Relaxed structures from a DFT study of an adatom of Li on free-standing monolayer InSe

They can include metastable forms and reference structures, such as a clean host or a free molecule. Learned potentials proposed many of the starting structures, and made any amorphous part.

A slab (In72LiSe72, net moment 1 μB), relaxed in HSE06:
145
Lattice="24.2335 0 0 -12.1167 20.9868 0 0 0 21" pbc="T T F"
Se 0.019 2.344 7.275
Se 4.053 2.336 7.342
Se 16.141 2.336 7.346
Se 20.174 2.344 7.277
Se 2.027 5.844 7.344
Se 18.166 5.843 7.347
Se -2.02 5.875 7.295
Se -4.043 9.343 7.346
Se 0.002 9.344 7.345
Se -8.066 16.315 7.342
Se 4.027 16.315 7.343
Se 8.073 16.313 7.345
Se 12.121 16.312 7.344
Se -10.063 19.803 7.295
Se -6.045 19.818 7.344
Se 2.005 19.819 7.346
Se 6.022 19.804 7.297
Se 10.096 19.803 7.259
Se 8.082 2.335 7.359
Se 12.114 2.335 7.361
Se 6.063 5.835 7.359
Se 10.098 5.833 7.364
Se 14.131 5.834 7.363
Se 4.041 9.332 7.357
Se 8.079 9.328 7.362
Se 12.116 9.328 7.364
Se 16.153 9.332 7.36
Se -6.057 12.828 7.354
Se -2.02 12.832 7.352
Se 2.017 12.828 7.353
Se 6.056 12.824 7.356
Se 10.097 12.819 7.357
Se 14.137 12.823 7.357
Se -4.034 16.323 7.352
Se -0.004 16.323 7.352
Se -2.019 19.822 7.356
In -2.02 3.521 8.467
In -12.104 20.976 8.466
In 8.064 20.976 8.469
In 8.083 0.002 8.61
In 12.111 0.002 8.611
In 16.141 -0.002 8.583
In 2.024 3.503 8.559
In 6.069 3.505 8.61
In 10.097 3.503 8.617
In 14.125 3.505 8.613
In 18.169 3.503 8.563
In -4.041 7.012 8.583
In 0.002 7.012 8.582
In 4.049 7.005 8.609
In 8.082 7 8.618
In 12.113 7 8.62
In 16.146 7.005 8.613
In -6.062 10.5 8.61
In -2.02 10.503 8.602
In 2.022 10.5 8.608
In 6.06 10.494 8.614
In 10.097 10.49 8.617
In 14.134 10.494 8.616
In -8.075 13.988 8.608
In -4.038 13.994 8.609
In -0.002 13.994 8.609
In 4.035 13.988 8.607
In 8.077 13.979 8.607
In 12.117 13.979 8.607
In -10.084 17.482 8.578
In -6.052 17.487 8.601
In -2.02 17.49 8.609
In 2.013 17.487 8.602
In 6.045 17.482 8.58
In 10.097 17.493 8.553
In -8.064 20.984 8.58
In -2.02 3.564 11.257
In -12.069 20.954 11.258
In 8.03 20.955 11.261
In 4.052 0 11.382
In 8.081 0.002 11.411
In 12.113 0.001 11.413
In 16.141 -0.001 11.386
In 2.09 3.541 11.37
In 6.074 3.505 11.413
In 10.097 3.502 11.42
In 14.12 3.505 11.416
In 18.105 3.54 11.374
In -4.043 7.012 11.386
In 0.004 7.012 11.384
In 4.051 7.01 11.412
In 8.081 7 11.421
In 12.113 7 11.422
In 16.143 7.01 11.416
In -6.06 10.5 11.411
In -2.02 10.501 11.404
In 2.021 10.5 11.409
In 6.06 10.496 11.417
In 10.097 10.491 11.42
In 14.134 10.496 11.419
In -8.076 13.991 11.409
In -4.038 13.994 11.41
In -0.001 13.994 11.41
In 4.036 13.991 11.409
In 8.074 13.976 11.41
In 12.119 13.976 11.41
In 10.098 17.417 11.364
In -10.087 17.481 11.38
In -6.054 17.488 11.403
In -2.02 17.49 11.411
In 2.016 17.488 11.404
In 6.047 17.481 11.382
Se -0.037 2.311 12.551
Se 20.233 2.312 12.554
Se -2.019 5.814 12.623
Se 8.076 16.332 12.648
Se 12.119 16.332 12.648
Se -10.115 19.832 12.616
Se 6.076 19.832 12.619
Se 10.098 19.866 12.564
Se 4.036 2.327 12.656
Se 8.077 2.33 12.672
Se 12.116 2.33 12.674
Se 16.158 2.327 12.659
Se 2.012 5.834 12.656
Se 6.056 5.831 12.671
Se 10.096 5.831 12.677
Se 14.137 5.831 12.675
Se 18.182 5.834 12.659
Se -4.037 9.325 12.658
Se -0.002 9.325 12.657
Se 4.036 9.333 12.671
Se 8.076 9.33 12.675
Se 12.117 9.331 12.676
Se 16.158 9.333 12.673
Se -6.058 12.829 12.667
Se -2.02 12.827 12.664
Se 2.018 12.829 12.666
Se 6.055 12.83 12.67
Se 10.097 12.828 12.671
Se 14.139 12.831 12.671
Se -8.082 16.331 12.656
Se -4.041 16.326 12.664
Se 0.001 16.326 12.664
Se 4.043 16.33 12.657
Se -6.066 19.823 12.656
Se -2.02 19.821 12.668
Se 2.025 19.823 12.659
Li 22.218 1.175 13.741

A slab (In72LiSe72, charge -1), relaxed in HSE06:
145
Lattice="24.2335 0 0 -12.1167 20.9868 0 0 0 21" pbc="T T F"
Se 0.017 2.342 7.286
Se 4.053 2.332 7.349
Se 20.176 2.342 7.287
Se 2.027 5.842 7.35
Se -2.02 5.871 7.302
Se -4.043 9.341 7.348
Se 0.003 9.341 7.348
Se -8.068 16.313 7.348
Se 4.028 16.314 7.349
Se 12.123 16.31 7.35
Se -10.062 19.8 7.302
Se -6.045 19.817 7.348
Se 2.006 19.817 7.349
Se 6.022 19.8 7.303
Se 10.096 19.8 7.285
Se 8.081 2.333 7.36
Se 12.114 2.333 7.361
Se 16.141 2.332 7.352
Se 6.063 5.832 7.362
Se 10.097 5.831 7.365
Se 14.131 5.832 7.364
Se 18.167 5.841 7.352
Se 4.041 9.33 7.36
Se 8.078 9.327 7.365
Se 12.115 9.327 7.366
Se 16.153 9.329 7.361
Se -6.058 12.825 7.355
Se -2.02 12.83 7.352
Se 2.018 12.826 7.355
Se 6.057 12.822 7.36
Se 10.097 12.82 7.363
Se 14.136 12.821 7.361
Se -4.035 16.321 7.352
Se -0.004 16.321 7.352
Se 8.07 16.31 7.351
Se -2.019 19.82 7.355
In -2.02 3.519 8.483
In -12.099 20.976 8.481
In 8.059 20.976 8.483
In 8.083 0 8.61
In 12.111 0 8.611
In 2.024 3.5 8.567
In 6.069 3.502 8.613
In 10.097 3.5 8.617
In 14.125 3.502 8.615
In 18.171 3.5 8.571
In -4.04 7.01 8.588
In 0.001 7.01 8.587
In 4.048 7.003 8.613
In 8.081 6.998 8.62
In 12.113 6.997 8.621
In 16.146 7.002 8.615
In -6.062 10.498 8.611
In -2.02 10.501 8.604
In 2.022 10.498 8.61
In 6.06 10.492 8.618
In 10.097 10.489 8.621
In 14.134 10.492 8.618
In -8.076 13.986 8.611
In -4.038 13.992 8.608
In -0.002 13.992 8.609
In 4.036 13.986 8.611
In 8.076 13.979 8.614
In 12.118 13.979 8.614
In -10.086 17.48 8.587
In -6.052 17.485 8.603
In -2.02 17.488 8.608
In 2.012 17.485 8.605
In 6.046 17.481 8.588
In 10.097 17.484 8.567
In -8.065 20.981 8.587
In 4.025 20.98 8.589
In -2.02 3.562 11.278
In -12.062 20.955 11.277
In 8.022 20.955 11.279
In 8.082 -0.001 11.414
In 12.112 -0.001 11.415
In 2.088 3.537 11.381
In 6.075 3.502 11.419
In 10.097 3.499 11.422
In 14.12 3.502 11.421
In 18.11 3.535 11.385
In -4.043 7.01 11.394
In 0.003 7.01 11.393
In 4.051 7.008 11.419
In 8.081 6.998 11.424
In 12.113 6.997 11.425
In 16.144 7.007 11.421
In -6.06 10.497 11.415
In -2.02 10.499 11.408
In 2.02 10.498 11.414
In 6.059 10.493 11.422
In 10.097 10.489 11.425
In 14.135 10.492 11.423
In -8.076 13.988 11.414
In -4.038 13.992 11.412
In -0.002 13.992 11.412
In 4.036 13.988 11.415
In 8.073 13.975 11.42
In 12.121 13.974 11.419
In 10.097 17.411 11.382
In -10.087 17.479 11.393
In -6.054 17.486 11.407
In -2.02 17.488 11.412
In 2.014 17.486 11.409
In 6.048 17.479 11.394
In -8.064 20.983 11.392
In 4.025 20.983 11.395
Se -0.034 2.312 12.574
Se 20.232 2.31 12.58
Se -2.019 5.817 12.636
Se -10.108 19.827 12.635
Se 6.069 19.827 12.637
Se 10.098 19.861 12.575
Se 4.04 2.324 12.663
Se 8.079 2.327 12.676
Se 12.114 2.327 12.677
Se 16.155 2.324 12.665
Se 2.013 5.834 12.663
Se 6.058 5.829 12.676
Se 10.097 5.828 12.68
Se 14.136 5.829 12.678
Se 18.181 5.834 12.665
Se -4.037 9.325 12.663
Se -0.003 9.325 12.662
Se 4.035 9.331 12.676
Se 8.076 9.328 12.68
Se 12.117 9.328 12.68
Se 16.158 9.331 12.677
Se -6.056 12.827 12.67
Se -2.02 12.825 12.667
Se 2.016 12.827 12.67
Se 6.053 12.826 12.677
Se 10.097 12.826 12.677
Se 14.141 12.826 12.677
Se -8.079 16.326 12.662
Se -4.039 16.323 12.667
Se -0.001 16.323 12.667
Se 4.039 16.326 12.663
Se 8.071 16.326 12.663
Se 12.123 16.326 12.663
Se -6.062 19.82 12.662
Se -2.02 19.818 12.67
Se 2.022 19.82 12.664
Li 22.222 1.164 13.715

A slab (In72LiSe72, charge -1), relaxed in HSE06:
145
Lattice="24.2335 0 0 -12.1167 20.9868 0 0 0 21" pbc="T T F"
Se 7.971 16.269 7.046
Se 12.23 16.258 7.087
Se -2.014 5.85 7.232
Se -4.022 9.327 7.25
Se 8.062 9.304 7.231
Se 12.116 9.3 7.212
Se 16.183 9.298 7.217
Se -6.029 12.82 7.24
Se 2.021 12.836 7.249
Se 6.045 12.806 7.226
Se 10.099 12.81 7.196
Se 14.185 12.776 7.196
Se 3.996 2.31 7.332
Se 8.043 2.321 7.298
Se 12.098 2.328 7.283
Se 16.149 2.326 7.282
Se 2.008 5.811 7.289
Se 6.032 5.803 7.287
Se 10.076 5.808 7.257
Se 14.132 5.811 7.252
Se 18.194 5.806 7.254
Se 0.009 9.332 7.263
Se 4.033 9.316 7.258
Se -2.005 12.839 7.258
Se -8.065 16.321 7.275
Se -4.035 16.336 7.278
Se 0.004 16.344 7.278
Se 4.03 16.346 7.259
Se -6.109 19.826 7.324
Se -2.044 19.83 7.298
Se 2.022 19.837 7.291
Se 20.2 2.227 7.412
Se -0.001 2.268 7.378
Se 10.072 19.732 7.361
Se -10.19 19.816 7.394
Se 6.119 19.871 7.399
In 8.078 14.03 8.427
In 12.151 13.988 8.409
In 10.087 17.229 8.413
In -2.013 3.522 8.501
In 10.07 3.487 8.531
In 14.128 3.49 8.526
In 18.177 3.481 8.528
In -4.027 6.992 8.504
In -0.004 6.998 8.523
In 4.02 6.993 8.53
In 8.059 6.987 8.508
In 12.103 6.985 8.489
In 16.165 6.978 8.487
In -6.052 10.488 8.487
In -2.01 10.504 8.506
In 2.029 10.506 8.507
In 6.058 10.494 8.495
In 10.094 10.489 8.455
In 14.149 10.462 8.456
In -8.068 13.975 8.485
In -4.03 13.997 8.513
In 0.014 14.005 8.515
In 4.053 14.003 8.491
In 14.098 17.44 8.541
In -6.068 17.479 8.547
In -2.02 17.493 8.539
In 2.031 17.5 8.537
In 6.108 17.46 8.487
In -0.011 20.985 8.541
In 16.159 0.005 8.564
In 1.988 3.493 8.599
In 6.017 3.477 8.56
In -8.155 20.961 8.595
In -4.078 20.979 8.559
In 8.186 20.882 8.762
In 12.007 20.936 8.78
In 12.164 13.933 11.209
In 8.153 14.124 11.232
In 10.406 17.554 11.19
In 12.095 0 11.34
In 10.064 3.492 11.329
In 14.113 3.503 11.326
In -1.963 3.592 11.269
In 18.088 3.608 11.315
In -4.033 7.024 11.306
In 0.008 7.039 11.328
In 4.041 7.037 11.329
In 8.059 6.997 11.307
In 12.095 6.995 11.287
In 16.139 7.02 11.284
In -6.052 10.494 11.285
In -2.005 10.522 11.303
In 2.046 10.533 11.306
In 6.089 10.548 11.292
In 10.091 10.494 11.251
In 14.146 10.46 11.252
In -8.056 13.95 11.284
In -4.022 14 11.313
In 0.03 14.014 11.314
In 4.084 14.026 11.289
In -6.056 17.479 11.344
In -2.005 17.494 11.337
In 2.062 17.509 11.335
In 6.165 17.517 11.293
In 16.142 0.025 11.355
In 6.008 3.479 11.36
In 1.988 3.555 11.399
In 14.152 17.382 11.358
In -8.215 20.957 11.391
In -4.094 20.976 11.358
In 11.665 20.138 11.485
In 20.279 0.015 11.607
Se -0.031 2.33 12.48
Se 14.122 5.851 12.548
Se 8.086 9.337 12.54
Se 12.109 9.33 12.517
Se 16.159 9.332 12.541
Se 10.11 12.826 12.467
Se 14.165 12.757 12.511
Se 6.134 12.896 12.506
Se 4.111 16.35 12.544
Se 8.262 16.451 12.476
Se 3.993 2.326 12.63
Se 8.052 2.331 12.599
Se 12.094 2.341 12.583
Se 16.134 2.37 12.604
Se 20.156 2.529 12.55
Se 6.047 5.839 12.578
Se 10.083 5.835 12.561
Se -2.02 5.903 12.586
Se 2.027 5.914 12.614
Se 18.153 5.914 12.58
Se -4.028 9.356 12.551
Se 0.02 9.38 12.563
Se 4.071 9.384 12.56
Se -6.031 12.807 12.553
Se -1.993 12.846 12.564
Se 2.062 12.862 12.557
Se 12.198 16.128 12.594
Se -8.024 16.244 12.586
Se -4.016 16.319 12.586
Se 0.032 16.337 12.578
Se -10.166 19.691 12.641
Se -6.115 19.81 12.599
Se -2.044 19.825 12.593
Se 1.999 19.837 12.6
Se 6.001 19.818 12.612
Se 9.895 20.41 13.439
Li 22.276 1.784 13.954

A slab (In72LiSe72, charge +1), relaxed in rev-vdW-DF2:
145
Lattice="24.2958 0 0 -12.1479 21.0408 0 0 0 21" pbc="T T F"
Se 0.018 2.348 7.19
Se 20.229 2.348 7.19
Se -2.025 5.884 7.215
Se 10.123 19.849 7.191
Se -10.088 19.851 7.215
Se 6.039 19.851 7.215
Se 4.062 2.339 7.265
Se 8.102 2.338 7.278
Se 12.145 2.338 7.278
Se 16.184 2.339 7.264
Se 6.079 5.847 7.279
Se 10.123 5.845 7.283
Se 14.167 5.847 7.279
Se 2.033 5.854 7.265
Se 18.213 5.854 7.264
Se -4.052 9.363 7.264
Se 0.003 9.363 7.265
Se 4.052 9.353 7.278
Se 8.1 9.351 7.284
Se 12.147 9.351 7.284
Se 16.194 9.353 7.278
Se -6.073 12.858 7.274
Se -2.025 12.862 7.272
Se 2.024 12.858 7.275
Se 6.074 12.855 7.279
Se 10.123 12.852 7.28
Se 14.173 12.855 7.279
Se -8.09 16.355 7.265
Se -4.046 16.362 7.272
Se -0.004 16.362 7.273
Se 4.04 16.355 7.266
Se 8.094 16.352 7.266
Se 12.152 16.352 7.266
Se -6.061 19.868 7.265
Se -2.025 19.87 7.275
Se 2.012 19.867 7.265
In -2.025 3.525 8.425
In -12.131 21.031 8.424
In 8.082 21.03 8.424
In 2.027 3.508 8.514
In 18.219 3.508 8.513
In -4.051 7.027 8.538
In 0.002 7.027 8.538
In -10.112 17.525 8.539
In 6.062 17.525 8.539
In 10.123 17.53 8.515
In -8.085 21.034 8.539
In 4.036 21.034 8.538
In 8.104 0 8.566
In 12.142 0 8.565
In 6.086 3.512 8.567
In 10.123 3.509 8.572
In 14.161 3.512 8.566
In 4.06 7.02 8.567
In 8.103 7.015 8.575
In 12.144 7.015 8.575
In 16.186 7.02 8.566
In -6.077 10.524 8.565
In -2.025 10.527 8.558
In 2.028 10.524 8.565
In 6.076 10.518 8.573
In 10.123 10.515 8.576
In 14.17 10.518 8.572
In -8.096 14.022 8.566
In -4.049 14.027 8.566
In -0.001 14.027 8.566
In 4.047 14.022 8.566
In 8.098 14.013 8.568
In 12.149 14.013 8.568
In -6.068 17.53 8.559
In -2.025 17.532 8.566
In 2.018 17.53 8.559
In -2.025 3.565 11.222
In -12.096 21.011 11.22
In 8.047 21.011 11.22
In 2.097 3.548 11.328
In 18.149 3.548 11.327
In -4.053 7.026 11.345
In 0.003 7.026 11.346
In 10.124 17.45 11.329
In -10.113 17.523 11.347
In 6.064 17.524 11.347
In -8.085 21.037 11.346
In 4.036 21.037 11.345
In 8.103 -0.001 11.373
In 12.144 -0.001 11.372
In 6.09 3.512 11.375
In 10.123 3.509 11.38
In 14.156 3.512 11.374
In 4.062 7.024 11.375
In 8.103 7.015 11.383
In 12.144 7.015 11.383
In 16.184 7.024 11.374
In -6.075 10.523 11.372
In -2.025 10.525 11.365
In 2.026 10.523 11.373
In 6.076 10.519 11.381
In 10.123 10.515 11.384
In 14.17 10.518 11.38
In -8.096 14.023 11.373
In -4.048 14.027 11.373
In -0.001 14.027 11.373
In 4.047 14.023 11.373
In 8.096 14.01 11.376
In 12.151 14.01 11.376
In -6.069 17.531 11.366
In -2.025 17.532 11.373
In 2.02 17.531 11.366
Se -0.034 2.318 12.547
Se 20.28 2.318 12.546
Se 10.123 19.912 12.545
Se -2.025 5.823 12.618
Se -10.142 19.882 12.618
Se 6.092 19.882 12.617
Se 4.045 2.33 12.653
Se 8.098 2.334 12.67
Se 12.148 2.334 12.669
Se 16.202 2.33 12.652
Se 2.016 5.844 12.652
Se 6.073 5.843 12.671
Se 10.123 5.843 12.675
Se 14.174 5.843 12.67
Se 18.23 5.844 12.652
Se -4.047 9.344 12.655
Se -0.003 9.344 12.655
Se 4.046 9.352 12.67
Se 8.097 9.351 12.675
Se 12.149 9.351 12.675
Se 16.2 9.352 12.67
Se -6.073 12.858 12.666
Se -2.025 12.855 12.663
Se 2.024 12.858 12.666
Se 6.071 12.859 12.671
Se 10.123 12.859 12.672
Se 14.175 12.859 12.67
Se -8.103 16.37 12.655
Se -4.051 16.365 12.663
Se 0.002 16.366 12.664
Se 4.054 16.37 12.656
Se 8.094 16.373 12.654
Se 12.152 16.372 12.654
Se -6.081 19.872 12.655
Se -2.025 19.87 12.666
Se 2.032 19.873 12.655
Li 22.271 1.166 13.81

A slab (In72LiSe72, net moment 1 μB), relaxed in rev-vdW-DF2:
145
Lattice="24.2958 0 0 -12.1479 21.0408 0 0 0 21" pbc="T T F"
Se 0.02 2.35 7.228
Se 20.229 2.349 7.225
Se 6.037 19.851 7.249
Se 10.124 19.851 7.223
Se 4.066 2.34 7.302
Se 8.102 2.339 7.317
Se 12.143 2.339 7.314
Se 16.181 2.339 7.297
Se 6.079 5.848 7.32
Se 10.122 5.846 7.321
Se 14.167 5.848 7.315
Se -2.023 5.889 7.251
Se 2.034 5.859 7.303
Se 18.214 5.859 7.297
Se -4.051 9.367 7.302
Se 0.004 9.366 7.304
Se 4.052 9.354 7.317
Se 8.099 9.351 7.321
Se 12.147 9.351 7.319
Se 16.195 9.355 7.312
Se -6.072 12.86 7.31
Se -2.024 12.864 7.31
Se 2.023 12.859 7.313
Se 6.072 12.854 7.315
Se 10.123 12.852 7.314
Se 14.175 12.855 7.313
Se -8.087 16.356 7.301
Se -4.045 16.363 7.31
Se -0.005 16.363 7.31
Se 4.038 16.355 7.301
Se 8.091 16.351 7.298
Se 12.156 16.351 7.298
Se -10.085 19.852 7.251
Se -6.06 19.868 7.304
Se -2.025 19.871 7.312
Se 2.01 19.868 7.301
In -2.025 3.528 8.459
In 2.03 3.51 8.549
In 18.217 3.51 8.543
In 10.124 17.53 8.542
In -12.13 21.03 8.459
In 8.082 21.031 8.458
In 8.105 0.001 8.604
In 12.142 0.001 8.602
In 6.086 3.513 8.606
In 10.123 3.51 8.61
In 14.161 3.512 8.6
In -4.05 7.029 8.573
In 0.002 7.029 8.577
In 4.06 7.022 8.607
In 8.103 7.016 8.613
In 12.144 7.016 8.61
In 16.187 7.022 8.6
In -6.077 10.526 8.6
In -2.024 10.529 8.596
In 2.028 10.526 8.604
In 6.076 10.519 8.61
In 10.123 10.516 8.61
In 14.171 10.52 8.606
In -8.095 14.023 8.6
In -4.048 14.028 8.602
In -0.001 14.028 8.603
In 4.046 14.023 8.602
In 8.097 14.014 8.601
In 12.149 14.014 8.6
In -10.11 17.526 8.573
In -6.067 17.531 8.596
In -2.024 17.533 8.603
In 2.018 17.53 8.595
In 6.062 17.526 8.572
In -8.085 21.036 8.576
In 4.036 21.035 8.572
In -2.025 3.57 11.258
In -12.095 21.01 11.258
In 8.045 21.01 11.257
In 8.103 0 11.413
In 12.144 0 11.411
In 6.091 3.512 11.416
In 10.124 3.509 11.419
In 14.156 3.512 11.411
In 2.1 3.55 11.366
In 18.147 3.551 11.36
In -4.053 7.027 11.383
In 0.003 7.028 11.386
In 4.062 7.026 11.417
In 8.103 7.016 11.423
In 12.144 7.016 11.419
In 16.185 7.026 11.41
In -6.076 10.525 11.409
In -2.025 10.526 11.405
In 2.026 10.525 11.413
In 6.076 10.52 11.42
In 10.124 10.517 11.419
In 14.171 10.52 11.416
In -8.096 14.025 11.409
In -4.048 14.028 11.411
In -0.001 14.028 11.412
In 4.047 14.025 11.411
In 8.095 14.011 11.411
In 12.152 14.011 11.41
In 10.124 17.449 11.36
In -10.113 17.524 11.383
In -6.069 17.532 11.405
In -2.024 17.534 11.412
In 2.02 17.532 11.403
In 6.064 17.525 11.382
In -8.085 21.038 11.386
In 4.036 21.038 11.382
Se -0.031 2.32 12.582
Se 20.276 2.321 12.58
Se 10.123 19.906 12.583
Se 4.047 2.331 12.693
Se 8.1 2.335 12.71
Se 12.149 2.335 12.707
Se 16.2 2.331 12.687
Se -2.026 5.826 12.658
Se 2.017 5.847 12.692
Se 6.074 5.845 12.711
Se 10.124 5.844 12.713
Se 14.174 5.845 12.705
Se 18.229 5.846 12.687
Se -4.048 9.346 12.692
Se -0.003 9.347 12.695
Se 4.047 9.355 12.71
Se 8.099 9.353 12.712
Se 12.149 9.353 12.71
Se 16.2 9.354 12.706
Se -6.073 12.859 12.702
Se -2.025 12.857 12.702
Se 2.024 12.86 12.704
Se 6.071 12.861 12.708
Se 10.124 12.86 12.706
Se 14.176 12.86 12.705
Se -8.103 16.37 12.692
Se -4.05 16.366 12.702
Se 0.002 16.367 12.702
Se 4.054 16.371 12.692
Se 8.094 16.372 12.686
Se 12.152 16.371 12.687
Se -10.14 19.881 12.656
Se -6.08 19.873 12.694
Se -2.024 19.871 12.704
Se 2.032 19.873 12.691
Se 6.09 19.882 12.655
Li 22.27 1.17 13.777

A slab (In72LiSe72, charge -1), relaxed in rev-vdW-DF2:
145
Lattice="24.2958 0 0 -12.1479 21.0408 0 0 0 21" pbc="T T F"
Se -9.858 19.718 7.36
Se -0.005 2.329 7.687
Se 4.048 2.319 7.699
Se 8.109 2.342 7.682
Se 12.155 2.339 7.712
Se 16.203 2.334 7.746
Se -2.027 5.845 7.711
Se 6.069 5.841 7.703
Se 10.124 5.848 7.704
Se 14.176 5.842 7.721
Se 18.228 5.841 7.746
Se 2.02 5.85 7.724
Se -4.04 9.333 7.727
Se 0.006 9.341 7.729
Se 4.053 9.349 7.71
Se 12.145 9.349 7.704
Se 16.199 9.345 7.712
Se 8.098 9.352 7.708
Se -6.046 12.828 7.682
Se -2.007 12.843 7.709
Se 14.174 12.847 7.682
Se 2.035 12.852 7.711
Se 6.078 12.856 7.71
Se 10.124 12.864 7.703
Se -8.051 16.308 7.681
Se -4.012 16.343 7.679
Se 0.022 16.358 7.709
Se 4.061 16.365 7.73
Se 8.091 16.366 7.725
Se 12.163 16.376 7.699
Se -6.001 19.858 7.681
Se -1.984 19.863 7.682
Se 2.046 19.873 7.728
Se 6.074 19.874 7.712
Se 10.129 19.881 7.687
Se 20.251 2.335 7.801
In -10.062 17.569 8.925
In -11.785 20.831 8.93
In -8.098 20.97 8.925
In 8.142 0 8.972
In 1.989 3.473 8.969
In 6.066 3.488 8.976
In 10.119 3.506 8.988
In 14.173 3.504 9.013
In 18.221 3.507 9.048
In -4.022 6.994 9.024
In -0.019 6.992 9.014
In 4.044 7.007 9.001
In 8.091 7.009 8.991
In 12.145 7.015 8.997
In 16.2 7.014 9.013
In -6.065 10.51 8.996
In -2.018 10.511 9.009
In 2.031 10.515 9.003
In 6.072 10.521 8.999
In 10.123 10.529 8.991
In 14.171 10.525 8.988
In -8.077 13.989 8.972
In -4.039 14.016 8.983
In 0.011 14.021 8.998
In 4.057 14.024 9.003
In 8.101 14.035 9.001
In 12.161 14.043 8.977
In -6.042 17.516 8.963
In -2.01 17.531 8.983
In 2.036 17.533 9.009
In 6.083 17.561 9.015
In 10.135 17.582 8.969
In 0.013 21.038 8.997
In 4.081 21.027 9.025
In -1.973 3.471 9.051
In 8.158 21.015 9.052
In 23.041 0.724 11.039
In 8.106 0.001 11.769
In 12.126 0 11.8
In 1.994 3.481 11.778
In 6.058 3.491 11.781
In 10.104 3.508 11.794
In 14.15 3.51 11.818
In 18.173 3.535 11.848
In -4.058 7.049 11.835
In -0.014 7.02 11.828
In 4.037 7.01 11.805
In 8.085 7.011 11.798
In 12.136 7.02 11.802
In 16.183 7.031 11.818
In -6.085 10.54 11.8
In -2.026 10.527 11.814
In 2.03 10.524 11.808
In 6.069 10.523 11.805
In 10.119 10.534 11.798
In 14.162 10.536 11.794
In -8.096 14.021 11.769
In -4.054 14.032 11.791
In 0.001 14.026 11.804
In 4.049 14.021 11.808
In 8.096 14.04 11.805
In 12.153 14.049 11.781
In -6.078 17.536 11.767
In -2.031 17.536 11.791
In 2.018 17.532 11.815
In 6.061 17.542 11.828
In -10.135 17.644 11.755
In 10.13 17.573 11.779
In -8.2 20.996 11.755
In 4.013 21.031 11.835
In -2.1 3.67 11.872
In 7.918 21.024 11.873
Se 4.035 2.308 13.039
Se -8.111 16.354 13.007
Se 12.167 16.392 13.039
Se -6.07 19.888 13.007
Se 8.088 2.334 13.077
Se 12.121 2.339 13.094
Se 16.155 2.337 13.124
Se -0.04 2.42 13.108
Se 20.192 2.369 13.123
Se 2.021 5.836 13.083
Se 6.067 5.832 13.082
Se 10.113 5.847 13.087
Se 14.156 5.855 13.101
Se 18.201 5.882 13.124
Se -4.067 9.392 13.108
Se 0.006 9.372 13.103
Se 4.051 9.351 13.098
Se 8.098 9.352 13.086
Se 12.141 9.36 13.087
Se 16.183 9.374 13.093
Se -6.075 12.869 13.087
Se -2.028 12.87 13.091
Se 2.023 12.859 13.1
Se 6.075 12.857 13.098
Se 10.131 12.871 13.082
Se 14.171 12.87 13.077
Se 4.034 16.35 13.103
Se -4.053 16.367 13.073
Se -0.012 16.363 13.092
Se 8.104 16.372 13.084
Se -2.035 19.868 13.087
Se 1.98 19.867 13.109
Se 10.032 19.866 13.108
Se -2.049 5.977 13.219
Se 5.946 19.826 13.219
Se -9.917 19.753 13.271
Li -12.017 20.965 13.64
